Relaxed surfaces of Zr2Si (I4/mcm)

Miller indices refer to the conventional cell with roughly a = 6.6 Å, c = 5.3 Å. A slab's termination, or an adsorbate's site, needn't be the most stable one. Unless it was free, the lattice is the bulk crystal's, which may come from another functional.

A (101) slab (6 Si and 12 Zr atoms), relaxed in RPBE:
18
Lattice="5.4194 0 0 1.3155 5.2573 0 0 0 26.1873" pbc="T T F"
Zr 4.689 4.974 7.645
Si 0.67 0.483 7.865
Zr 2.024 2.944 8.337
Zr 4.681 2.335 9.549
Si 6.128 4.764 9.974
Zr 2.108 0.273 10.335
Zr 2.058 2.951 11.666
Si 4.777 3.713 12.052
Zr 4.857 0.896 12.442
Zr 2.035 0.254 13.745
Si 3.431 2.694 14.135
Zr 6.15 3.456 14.521
Zr 4.784 0.877 15.852
Si 2.08 1.643 16.213
Zr 3.527 4.072 16.638
Zr 6.184 3.463 17.851
Si 0.803 0.667 18.322
Zr 3.518 1.433 18.542

A (101) slab with H added as an adsorbate (1 H, 12 Si and 24 Zr atoms), relaxed in RPBE with the first 18 atoms held:
37
Lattice="-4.1039 5.2573 0 -6.7349 -5.2573 0 0 0 26.1873" pbc="T T F"
Zr -7.465 -0.283 6.395
Zr -2.045 -0.283 6.395
Si -10.169 0.483 6.615
Si -4.75 0.483 6.615
Zr -4.711 -2.313 7.087
Zr -3.396 2.944 7.087
Zr -7.474 -2.922 8.299
Zr -6.158 2.335 8.299
Si -6.026 -0.493 8.724
Si -4.711 4.764 8.724
Zr -8.731 0.273 9.085
Zr -3.311 0.273 9.085
Zr -4.677 -2.306 10.416
Zr -3.361 2.951 10.416
Si -7.378 -1.544 10.802
Si -6.062 3.713 10.802
Zr -7.297 -4.361 11.192
Zr -5.982 0.896 11.192
Zr -8.803 0.246 12.494
Zr -3.384 0.251 12.489
Si -8.727 -2.572 12.887
Si -3.307 -2.564 12.896
Zr -6.007 -1.817 13.273
Zr -4.696 3.449 13.281
Zr -7.374 -4.382 14.608
Zr -6.046 0.862 14.591
Si -4.653 -3.624 14.958
Si -3.339 1.626 14.964
Zr -8.622 -1.183 15.364
Zr -3.229 -1.2 15.418
Zr -5.993 -1.814 16.587
Zr -4.643 3.428 16.605
Si -5.968 -4.616 17.082
Si -4.635 0.647 17.09
H -2.521 -1.966 17.238
Zr -7.353 1.34 17.301
Zr -1.914 1.501 17.304

A (101) slab with N added as an adsorbate (1 N, 12 Si and 24 Zr atoms), relaxed in RPBE with the first 18 atoms held:
37
Lattice="-4.1039 5.2573 0 -6.7349 -5.2573 0 0 0 26.1873" pbc="T T F"
Zr -7.465 -0.283 6.395
Zr -2.045 -0.283 6.395
Si -10.169 0.483 6.615
Si -4.75 0.483 6.615
Zr -4.711 -2.313 7.087
Zr -3.396 2.944 7.087
Zr -7.474 -2.922 8.299
Zr -6.158 2.335 8.299
Si -6.026 -0.493 8.724
Si -4.711 4.764 8.724
Zr -8.731 0.273 9.085
Zr -3.311 0.273 9.085
Zr -4.677 -2.306 10.416
Zr -3.361 2.951 10.416
Si -7.378 -1.544 10.802
Si -6.062 3.713 10.802
Zr -7.297 -4.361 11.192
Zr -5.982 0.896 11.192
Zr -8.797 0.24 12.528
Zr -3.39 0.255 12.483
Si -8.717 -2.591 12.89
Si -3.308 -2.558 12.874
Zr -6.025 -1.81 13.288
Zr -4.677 3.456 13.283
Zr -7.33 -4.386 14.612
Zr -6.048 0.907 14.585
Si -4.638 -3.6 14.991
Si -3.294 1.604 14.98
Zr -8.584 -1.161 15.303
Zr -3.284 -1.16 15.338
Zr -6.088 -1.848 16.587
Zr -4.523 3.392 16.686
Si -10.02 0.629 17.114
Si -4.828 0.646 17.095
N -2.327 -1.435 17.426
Zr -2.053 0.723 17.401
Zr -7.277 1.877 17.39

A (101) slab (12 Si and 24 Zr atoms), relaxed in RPBE with the first 18 atoms held:
36
Lattice="-4.1039 5.2573 0 -6.7349 -5.2573 0 0 0 26.1873" pbc="T T F"
Zr -7.465 -0.283 6.395
Zr -2.045 -0.283 6.395
Si -10.169 0.483 6.615
Si -4.75 0.483 6.615
Zr -4.711 -2.313 7.087
Zr -3.396 2.944 7.087
Zr -7.474 -2.922 8.299
Zr -6.158 2.335 8.299
Si -6.026 -0.493 8.724
Si -4.711 4.764 8.724
Zr -8.731 0.273 9.085
Zr -3.311 0.273 9.085
Zr -4.677 -2.306 10.416
Zr -3.361 2.951 10.416
Si -7.378 -1.544 10.802
Si -6.062 3.713 10.802
Zr -7.297 -4.361 11.192
Zr -5.982 0.896 11.192
Zr -8.802 0.252 12.497
Zr -3.383 0.252 12.496
Si -8.725 -2.564 12.887
Si -3.306 -2.564 12.887
Zr -6.006 -1.801 13.273
Zr -4.69 3.457 13.273
Zr -7.371 -4.378 14.603
Zr -6.056 0.879 14.602
Si -4.656 -3.614 14.962
Si -3.341 1.643 14.963
Zr -8.629 -1.187 15.39
Zr -3.209 -1.186 15.39
Zr -5.969 -1.79 16.599
Zr -4.654 3.467 16.601
Si -5.935 -4.589 17.077
Si -4.619 0.669 17.076
Zr -7.325 1.438 17.295
Zr -1.905 1.436 17.296

A (112) slab (8 Si and 16 Zr atoms), relaxed in RPBE:
24
Lattice="5.4194 0 0 0 9.432 0 0 0 23.4402" pbc="T T F"
Zr 2.016 2.358 7.725
Si 0.669 0.025 8.173
Si 0.669 4.691 8.173
Zr 3.391 5.472 8.318
Zr 3.391 8.676 8.318
Zr 4.684 2.358 9.04
Zr 0.727 7.074 9.626
Zr 2.079 0.874 10.549
Zr 2.079 3.842 10.549
Si 4.775 0.004 10.591
Si 4.775 4.712 10.591
Zr 3.354 7.074 11.207
Zr 4.853 2.358 12.233
Si 3.432 4.72 12.849
Si 3.432 9.428 12.849
Zr 0.709 5.59 12.891
Zr 0.709 8.558 12.891
Zr 2.061 2.358 13.814
Zr 3.524 7.074 14.4
Zr 4.817 0.756 15.123
Zr 4.817 3.96 15.123
Si 2.12 4.741 15.267
Si 2.12 9.407 15.267
Zr 0.772 7.074 15.715

A (112) slab with H added as an adsorbate (1 H, 16 Si and 32 Zr atoms), relaxed in RPBE with the first 24 atoms held:
49
Lattice="-10.8388 0 0 -5.4194 -9.432 0 0 0 23.4402" pbc="T T F"
Zr -14.242 -7.074 6.475
Zr -8.823 -7.074 6.475
Si -15.59 -9.407 6.923
Si -10.17 -9.407 6.923
Si -10.17 -4.741 6.923
Si -4.751 -4.741 6.923
Zr -12.867 -3.96 7.068
Zr -7.448 -3.96 7.068
Zr -7.448 -0.756 7.068
Zr -2.028 -0.756 7.068
Zr -11.574 -7.074 7.79
Zr -6.155 -7.074 7.79
Zr -10.111 -2.358 8.376
Zr -4.692 -2.358 8.376
Si -11.483 -9.428 9.341
Si -6.063 -9.428 9.341
Zr -14.179 -8.558 9.299
Zr -8.759 -8.558 9.299
Zr -8.759 -5.59 9.299
Zr -3.34 -5.59 9.299
Si -11.483 -4.72 9.341
Si -6.063 -4.72 9.341
Zr -7.484 -2.358 9.957
Zr -2.065 -2.358 9.957
Zr -11.416 -7.074 10.977
Zr -5.99 -7.074 10.983
Si -12.831 -4.712 11.597
Si -7.403 -4.71 11.62
Zr -10.132 -3.844 11.636
Zr -4.71 -3.832 11.634
Zr -10.129 -0.884 11.634
Zr -4.712 -0.872 11.636
Si -7.412 -0.004 11.597
Si -1.984 -0.006 11.62
Zr -14.2 -7.074 12.543
Zr -8.796 -7.074 12.526
Zr -1.896 -2.368 13.139
Zr -7.315 -2.348 13.138
Zr -11.447 -8.677 13.872
Zr -6.015 -8.614 13.928
Zr -11.448 -5.471 13.872
Zr -6.015 -5.534 13.929
Si -8.715 -4.684 13.984
Si -3.304 -4.688 13.99
Si -8.724 -0.029 13.99
Si -3.295 -0.032 13.984
Zr -10.068 -2.368 14.463
Zr -4.648 -2.349 14.464
H -6.171 -7.075 15.243

A (112) slab with H added as an adsorbate (1 H, 16 Si and 32 Zr atoms), relaxed in RPBE with the first 24 atoms held:
49
Lattice="-10.8388 0 0 -5.4194 -9.432 0 0 0 23.4402" pbc="T T F"
Zr -14.242 -7.074 6.475
Zr -8.823 -7.074 6.475
Si -15.59 -9.407 6.923
Si -10.17 -9.407 6.923
Si -10.17 -4.741 6.923
Si -4.751 -4.741 6.923
Zr -12.867 -3.96 7.068
Zr -7.448 -3.96 7.068
Zr -7.448 -0.756 7.068
Zr -2.028 -0.756 7.068
Zr -11.574 -7.074 7.79
Zr -6.155 -7.074 7.79
Zr -10.111 -2.358 8.376
Zr -4.692 -2.358 8.376
Si -11.483 -9.428 9.341
Si -6.063 -9.428 9.341
Zr -14.179 -8.558 9.299
Zr -8.759 -8.558 9.299
Zr -8.759 -5.59 9.299
Zr -3.34 -5.59 9.299
Si -11.483 -4.72 9.341
Si -6.063 -4.72 9.341
Zr -7.484 -2.358 9.957
Zr -2.065 -2.358 9.957
Zr -11.388 -7.074 10.983
Zr -5.991 -7.074 10.96
Si -12.829 -9.421 11.602
Si -12.829 -4.727 11.602
Si -7.402 -4.713 11.601
Zr -10.129 -3.846 11.642
Zr -4.707 -3.842 11.646
Zr -10.126 -0.874 11.646
Zr -4.71 -0.87 11.642
Si -1.982 -0.003 11.601
Zr -8.767 -7.074 12.563
Zr -14.227 -7.074 12.679
Zr -7.31 -2.353 13.139
Zr -1.89 -2.363 13.139
Zr -11.428 -8.672 13.869
Zr -6.016 -8.673 13.879
Zr -11.428 -5.476 13.869
Zr -6.016 -5.475 13.879
Si -8.705 -4.688 14.017
Si -3.275 -4.64 14.022
Si -8.694 -0.076 14.022
Si -3.285 -0.028 14.017
H -4.783 -7.074 14.273
Zr -10.077 -2.374 14.469
Zr -4.658 -2.342 14.469

A (112) slab with N added as an adsorbate (1 N, 16 Si and 32 Zr atoms), relaxed in RPBE with the first 24 atoms held:
49
Lattice="-10.8388 0 0 -5.4194 -9.432 0 0 0 23.4402" pbc="T T F"
Zr -14.242 -7.074 6.475
Zr -8.823 -7.074 6.475
Si -15.59 -9.407 6.923
Si -10.17 -9.407 6.923
Si -10.17 -4.741 6.923
Si -4.751 -4.741 6.923
Zr -12.867 -3.96 7.068
Zr -7.448 -3.96 7.068
Zr -7.448 -0.756 7.068
Zr -2.028 -0.756 7.068
Zr -11.574 -7.074 7.79
Zr -6.155 -7.074 7.79
Zr -10.111 -2.358 8.376
Zr -4.692 -2.358 8.376
Si -11.483 -9.428 9.341
Si -6.063 -9.428 9.341
Zr -14.179 -8.558 9.299
Zr -8.759 -8.558 9.299
Zr -8.759 -5.59 9.299
Zr -3.34 -5.59 9.299
Si -11.483 -4.72 9.341
Si -6.063 -4.72 9.341
Zr -7.484 -2.358 9.957
Zr -2.065 -2.358 9.957
Zr -11.407 -7.074 10.986
Zr -5.987 -7.074 10.983
Si -12.836 -9.409 11.6
Si -12.836 -4.739 11.599
Si -7.387 -4.674 11.589
Zr -10.123 -3.88 11.645
Zr -4.68 -3.762 11.607
Zr -10.099 -0.954 11.608
Zr -4.703 -0.835 11.645
Si -1.967 -0.042 11.588
Zr -14.274 -7.074 12.645
Zr -8.737 -7.074 12.596
Zr -1.89 -2.393 13.134
Zr -7.31 -2.323 13.135
N -5.636 -7.075 13.241
Zr -5.998 -8.92 13.946
Zr -11.442 -8.645 13.862
Zr -11.443 -5.504 13.862
Zr -5.997 -5.229 13.945
Si -8.719 -4.703 14.026
Si -3.296 -4.636 14.031
Si -8.716 -0.081 14.031
Si -3.299 -0.013 14.027
Zr -10.065 -2.414 14.497
Zr -4.645 -2.303 14.495

A (112) slab with N added as an adsorbate (1 N, 16 Si and 32 Zr atoms), relaxed in RPBE with the first 24 atoms held:
49
Lattice="-10.8388 0 0 -5.4194 -9.432 0 0 0 23.4402" pbc="T T F"
Zr -14.242 -7.074 6.475
Zr -8.823 -7.074 6.475
Si -15.59 -9.407 6.923
Si -10.17 -9.407 6.923
Si -10.17 -4.741 6.923
Si -4.751 -4.741 6.923
Zr -12.867 -3.96 7.068
Zr -7.448 -3.96 7.068
Zr -7.448 -0.756 7.068
Zr -2.028 -0.756 7.068
Zr -11.574 -7.074 7.79
Zr -6.155 -7.074 7.79
Zr -10.111 -2.358 8.376
Zr -4.692 -2.358 8.376
Si -11.483 -9.428 9.341
Si -6.063 -9.428 9.341
Zr -14.179 -8.558 9.299
Zr -8.759 -8.558 9.299
Zr -8.759 -5.59 9.299
Zr -3.34 -5.59 9.299
Si -11.483 -4.72 9.341
Si -6.063 -4.72 9.341
Zr -7.484 -2.358 9.957
Zr -2.065 -2.358 9.957
Zr -11.405 -7.079 11.001
Zr -6.003 -7.068 10.972
Si -7.409 -9.43 11.592
Si -12.832 -4.737 11.596
Si -7.414 -4.696 11.616
Zr -10.134 -3.858 11.637
Zr -10.144 -0.877 11.598
Zr -4.67 -0.904 11.56
Si -7.404 -0.035 11.638
Zr -4.721 -3.83 11.686
Zr -14.213 -7.081 12.538
Zr -8.779 -7.072 12.559
Zr -1.818 -2.387 13.068
Zr -7.303 -2.348 13.295
Si -14.282 -9.43 13.932
Zr -6.04 -8.639 13.863
Zr -11.44 -5.46 13.88
Zr -5.994 -5.473 13.858
Si -3.253 -0.039 13.917
Zr -11.472 -8.892 13.991
Si -8.719 -4.685 14.015
Si -3.27 -4.731 14.017
Zr -10.111 -2.363 14.479
Zr -4.478 -2.304 14.679
N -6.199 -1.372 14.838

A (211) slab (8 Si and 16 Zr atoms), relaxed in RPBE:
24
Lattice="5.4194 0 0 1.4729 8.416 0 0 0 24.114" pbc="T T F"
Si 2.238 7.439 7.556
Zr 4.833 3.624 7.895
Zr 2.08 1.504 8.123
Zr 4.874 6.988 8.215
Zr 2.073 4.835 8.611
Si 4.812 0.916 8.734
Si 3.438 2.892 10.147
Zr 2.236 7.454 10.364
Zr 4.862 5.291 10.672
Zr 0.728 2.406 10.792
Zr 3.362 0.254 11.115
Si 2.149 4.798 11.42
Si 6.217 6.749 12.694
Zr 3.53 2.877 12.999
Zr 0.745 0.725 13.322
Zr 3.503 6.256 13.442
Zr 6.13 4.093 13.75
Si 3.454 0.239 13.967
Si 2.08 2.214 15.38
Zr 6.292 6.711 15.503
Zr 3.491 4.559 15.899
Zr 4.812 1.627 15.991
Zr 3.532 7.923 16.219
Si 6.127 4.108 16.558

A (211) slab with H added as an adsorbate (1 H, 16 Si and 32 Zr atoms), relaxed in RPBE with the first 24 atoms held:
49
Lattice="-3.9465 8.416 0 -10.8388 0 0 0 0 24.114" pbc="T T F"
Si -14.02 7.439 6.306
Si -8.601 7.439 6.306
Zr -11.425 3.624 6.645
Zr -6.006 3.624 6.645
Zr -8.758 1.504 6.873
Zr -3.339 1.504 6.873
Zr -11.384 6.988 6.965
Zr -5.964 6.988 6.965
Zr -8.765 4.835 7.361
Zr -3.346 4.835 7.361
Si -6.026 0.916 7.484
Si -0.607 0.916 7.484
Si -7.401 2.892 8.897
Si -1.981 2.892 8.897
Zr -14.023 7.454 9.114
Zr -8.603 7.454 9.114
Zr -11.397 5.291 9.422
Zr -5.977 5.291 9.422
Zr -10.111 2.406 9.542
Zr -4.692 2.406 9.542
Zr -7.477 0.254 9.865
Zr -2.057 0.254 9.865
Si -8.69 4.798 10.17
Si -3.271 4.798 10.17
Si -10.043 6.748 11.44
Si -4.625 6.748 11.454
Zr -7.311 2.871 11.742
Zr -1.891 2.875 11.75
Zr -10.093 0.727 12.075
Zr -4.67 0.726 12.069
Zr -12.759 6.262 12.198
Zr -7.339 6.26 12.193
Zr -10.131 4.091 12.498
Zr -4.711 4.083 12.493
Si -7.371 0.237 12.717
Si -1.968 0.244 12.719
Si -8.756 2.219 14.13
Si -3.334 2.224 14.134
Zr -9.958 6.686 14.241
Zr -4.569 6.73 14.276
Zr -7.356 4.56 14.649
Zr -11.441 1.627 14.736
Zr -6.024 1.618 14.736
Zr -12.794 4.585 14.664
Zr -7.364 7.935 14.947
Zr -12.721 7.963 14.952
Si -10.158 4.107 15.309
Si -4.728 4.133 15.301
H -3.908 8.216 15.66

A (211) slab with N added as an adsorbate (1 N, 16 Si and 32 Zr atoms), relaxed in RPBE with the first 24 atoms held:
49
Lattice="-3.9465 8.416 0 -10.8388 0 0 0 0 24.114" pbc="T T F"
Si -14.02 7.439 6.306
Si -8.601 7.439 6.306
Zr -11.425 3.624 6.645
Zr -6.006 3.624 6.645
Zr -8.758 1.504 6.873
Zr -3.339 1.504 6.873
Zr -11.384 6.988 6.965
Zr -5.964 6.988 6.965
Zr -8.765 4.835 7.361
Zr -3.346 4.835 7.361
Si -6.026 0.916 7.484
Si -0.607 0.916 7.484
Si -7.401 2.892 8.897
Si -1.981 2.892 8.897
Zr -14.023 7.454 9.114
Zr -8.603 7.454 9.114
Zr -11.397 5.291 9.422
Zr -5.977 5.291 9.422
Zr -10.111 2.406 9.542
Zr -4.692 2.406 9.542
Zr -7.477 0.254 9.865
Zr -2.057 0.254 9.865
Si -8.69 4.798 10.17
Si -3.271 4.798 10.17
Si -10.052 6.748 11.436
Si -4.63 6.74 11.465
Zr -7.312 2.868 11.738
Zr -1.897 2.877 11.744
Zr -10.079 0.728 12.028
Zr -4.665 0.714 12.063
Zr -12.774 6.269 12.221
Zr -7.35 6.255 12.186
Zr -10.137 4.103 12.485
Zr -4.711 4.079 12.494
Si -7.376 0.241 12.728
Si -1.957 0.232 12.721
Si -8.744 2.21 14.1
Si -3.319 2.205 14.126
Zr -9.952 6.668 14.232
Zr -4.6 6.716 14.334
Zr -12.76 4.546 14.634
Zr -7.361 4.548 14.649
Zr -5.989 1.626 14.723
Zr -11.417 1.536 14.826
Zr -7.397 7.924 14.934
Zr -12.721 8.008 15.066
Si -10.12 4.085 15.295
Si -4.717 4.086 15.298
N -14.65 8.207 15.649

A (211) slab with N added as an adsorbate (1 N, 16 Si and 32 Zr atoms), relaxed in RPBE with the first 24 atoms held:
49
Lattice="-3.9465 8.416 0 -10.8388 0 0 0 0 24.114" pbc="T T F"
Si -14.02 7.439 6.306
Si -8.601 7.439 6.306
Zr -11.425 3.624 6.645
Zr -6.006 3.624 6.645
Zr -8.758 1.504 6.873
Zr -3.339 1.504 6.873
Zr -11.384 6.988 6.965
Zr -5.964 6.988 6.965
Zr -8.765 4.835 7.361
Zr -3.346 4.835 7.361
Si -6.026 0.916 7.484
Si -0.607 0.916 7.484
Si -7.401 2.892 8.897
Si -1.981 2.892 8.897
Zr -14.023 7.454 9.114
Zr -8.603 7.454 9.114
Zr -11.397 5.291 9.422
Zr -5.977 5.291 9.422
Zr -10.111 2.406 9.542
Zr -4.692 2.406 9.542
Zr -7.477 0.254 9.865
Zr -2.057 0.254 9.865
Si -8.69 4.798 10.17
Si -3.271 4.798 10.17
Si -10.07 6.757 11.45
Si -4.603 6.736 11.458
Zr -7.31 2.884 11.731
Zr -1.892 2.855 11.745
Zr -4.682 0.709 12.06
Zr -10.099 0.761 12.051
Zr -7.346 6.253 12.197
Zr -12.755 6.257 12.255
Zr -10.159 4.128 12.493
Zr -4.715 4.055 12.502
Si -1.967 0.205 12.728
Si -7.388 0.263 12.709
Si -3.344 2.135 14.088
Si -8.775 2.32 14.072
Zr -4.513 6.644 14.243
Zr -9.961 6.687 14.239
N -13.122 6.394 14.5
Zr -11.416 1.548 14.717
Zr -6.004 1.635 14.719
Zr -7.35 4.599 14.659
Zr -12.817 4.413 14.812
Zr -7.316 7.918 15.003
Zr -12.657 8.251 15.094
Si -10.123 4.067 15.314
Si -4.732 4.053 15.33
